Computed properties of FrNaCuPo2 (I-4m2)

This crystal was built from FrLiZnPo2 (I-4m2; itself a constructed crystal) by replacing Zn by Cu, then replacing Li by Na.

The geometry is from r2SCAN (our DFT code, 600 eV cutoff) under symmetry constraints. Values from the hybrid HSE06 (our DFT code), PBEsol (our DFT code) and the machine-learned potential PET-MAD-S 1.6 follow a separate relaxation.

Computing times, on virtual CPUs of a shared AMD EPYC server
Method | k-points | One run
r2SCAN (our DFT code) | 8×8×8 | 2.9 min on 1 CPU
r2SCAN (VASP) | 8×8×8 | not given
PBEsol (our DFT code) | 8×8×8 | 2.2 min on 1 CPU
OFR2 (VASP) | 8×8×8 | not given
HSE06 (our DFT code) | 7×7×7 | 72 s on 16 CPUs
PET-MAD-S 1.6 | n/a | under 1 s on 1 CPU
One run is the wall time to compute the 5-atom cell from scratch, at fixed geometry with those k-points, plus any analysis of its bands, orbitals and charges, which differs between methods.

The cell's proportions changed by 50% as it relaxed. Spin-orbit coupling splits the 6p bands of Po by 2 eV or more, so the gaps, masses and densities of states of a method without it are rough. HSE06 tends to make a metal's bands too wide and its moments too large, so a GGA is often nearer to measurement. The density of states is a broadened average over interpolated bands, and can be 20% or more from the value at the Fermi level itself.

Property | r2SCAN | HSE06 | PBEsol | PET-MAD-S 1.6
Formation energy (eV/atom) | −0.475 | −0.477 | −0.311 | −0.472
Volume per atom (Å³) | 34.90 | 34.75 | 32.99 | 35.04
Bulk modulus (GPa) | n/a | n/a | n/a | 23
Density of states at E_F (states/eV per atom) | 0.64 | 0.44 | 0.61 | n/a
Highest phonon at Γ (cm⁻¹) | 220 | 206 | 220 | 236

It has no band gap in r2SCAN, and the states at the Fermi level are mainly Po p. It has none in HSE06 either.

At 0 K, r2SCAN finds a vibration that is very soft or unstable.

The crystal is tetragonal (I-4m2). Its primitive cell in JSON:
{"lattice_angstrom": [[-5.0796, 0.0, 0.0], [0.0, 5.0796, 0.0], [2.5398, -2.5398, -6.7634]], "species": ["Na", "Cu", "Po", "Po", "Fr"], "fractional": [[0.25, 0.75, 0.5], [0.75, 0.25, 0.5], [0.6412, 0.6412, 0.2823], [0.3588, 0.3588, 0.7177], [0.0, 0.0, 0.0]]}